Relaxed surfaces of RuIr2 (P-3m1)

Miller indices refer to the conventional cell with roughly a = 2.7 Å, c = 6.6 Å. A slab's termination, or an adsorbate's site, needn't be the most stable one. Unless it was free, the lattice is the bulk crystal's, which may come from another functional.

A (0001) slab with H2O added as an adsorbate (H2Ir28ORu14), relaxed in r2SCAN with the first 21 atoms held:
45
Lattice="-1.3506 7.018 0 -6.7531 2.3393 0 0 0 25.4073" pbc="T T F"
Ir -1.351 0.78 6.005
Ir -5.402 3.119 6.005
Ir -2.701 3.119 6.005
Ir -6.753 5.458 6.005
Ir -4.052 5.458 6.005
Ir -1.351 5.458 6.005
Ir -5.402 7.798 6.005
Ru 0 0 8.139
Ru -4.052 2.339 8.139
Ru -1.351 2.339 8.139
Ru -5.402 4.679 8.139
Ru -2.701 4.679 8.139
Ru -6.753 7.018 8.139
Ru -4.052 7.018 8.139
Ir -2.701 1.56 10.308
Ir -6.753 3.899 10.308
Ir -4.052 3.899 10.308
Ir -1.351 3.899 10.308
Ir -5.402 6.238 10.308
Ir -2.701 6.238 10.308
Ir -6.753 8.578 10.308
Ir -1.351 0.78 12.601
Ir -5.402 3.118 12.601
Ir -2.703 3.121 12.596
Ir -6.752 5.459 12.601
Ir -4.049 5.459 12.595
Ir -1.351 5.456 12.597
Ir -5.402 7.798 12.594
Ru -6.754 2.349 14.779
Ru -4.056 2.342 14.761
Ru -1.342 2.334 14.781
Ru -5.414 4.671 14.785
Ru -2.703 4.676 14.76
Ru -6.755 7.014 14.763
Ru -4.05 7.018 14.763
Ir -2.716 1.557 16.897
Ir -6.748 3.902 16.936
Ir -4.037 3.896 16.895
Ir -1.355 3.913 16.897
Ir -2.712 6.225 16.895
Ir -5.397 6.252 16.895
Ir -6.745 8.567 16.897
O -6.822 3.859 19.302
H -0.201 0.568 19.425
H -0.945 1.912 19.428

A (0001) slab with NH3 added as an adsorbate (H3Ir28NRu14), relaxed in r2SCAN with the first 21 atoms held:
46
Lattice="-1.3506 7.018 0 -6.7531 2.3393 0 0 0 25.4073" pbc="T T F"
Ir -1.351 0.78 6.005
Ir -5.402 3.119 6.005
Ir -2.701 3.119 6.005
Ir -6.753 5.458 6.005
Ir -4.052 5.458 6.005
Ir -1.351 5.458 6.005
Ir -5.402 7.798 6.005
Ru 0 0 8.139
Ru -4.052 2.339 8.139
Ru -1.351 2.339 8.139
Ru -5.402 4.679 8.139
Ru -2.701 4.679 8.139
Ru -6.753 7.018 8.139
Ru -4.052 7.018 8.139
Ir -2.701 1.56 10.308
Ir -6.753 3.899 10.308
Ir -4.052 3.899 10.308
Ir -1.351 3.899 10.308
Ir -5.402 6.238 10.308
Ir -2.701 6.238 10.308
Ir -6.753 8.578 10.308
Ir -1.351 0.78 12.601
Ir -5.403 3.118 12.601
Ir -2.705 3.122 12.594
Ir -6.752 5.459 12.601
Ir -4.048 5.46 12.594
Ir -1.351 5.454 12.594
Ir -5.402 7.798 12.593
Ru -4.056 2.343 14.762
Ru -1.337 2.332 14.782
Ru -6.754 2.355 14.782
Ru -5.416 4.67 14.782
Ru -2.701 4.679 14.764
Ru -6.754 7.013 14.762
Ru -4.046 7.019 14.762
Ir -2.72 1.556 16.897
Ir -4.031 3.894 16.895
Ir -1.357 3.919 16.895
Ir -2.716 6.223 16.895
Ir -5.396 6.256 16.897
Ir -6.741 8.563 16.897
Ir -6.753 3.899 16.969
N -6.753 3.899 19.156
H -0.831 2.035 19.49
H -6.75 2.941 19.49
H -5.926 4.381 19.49
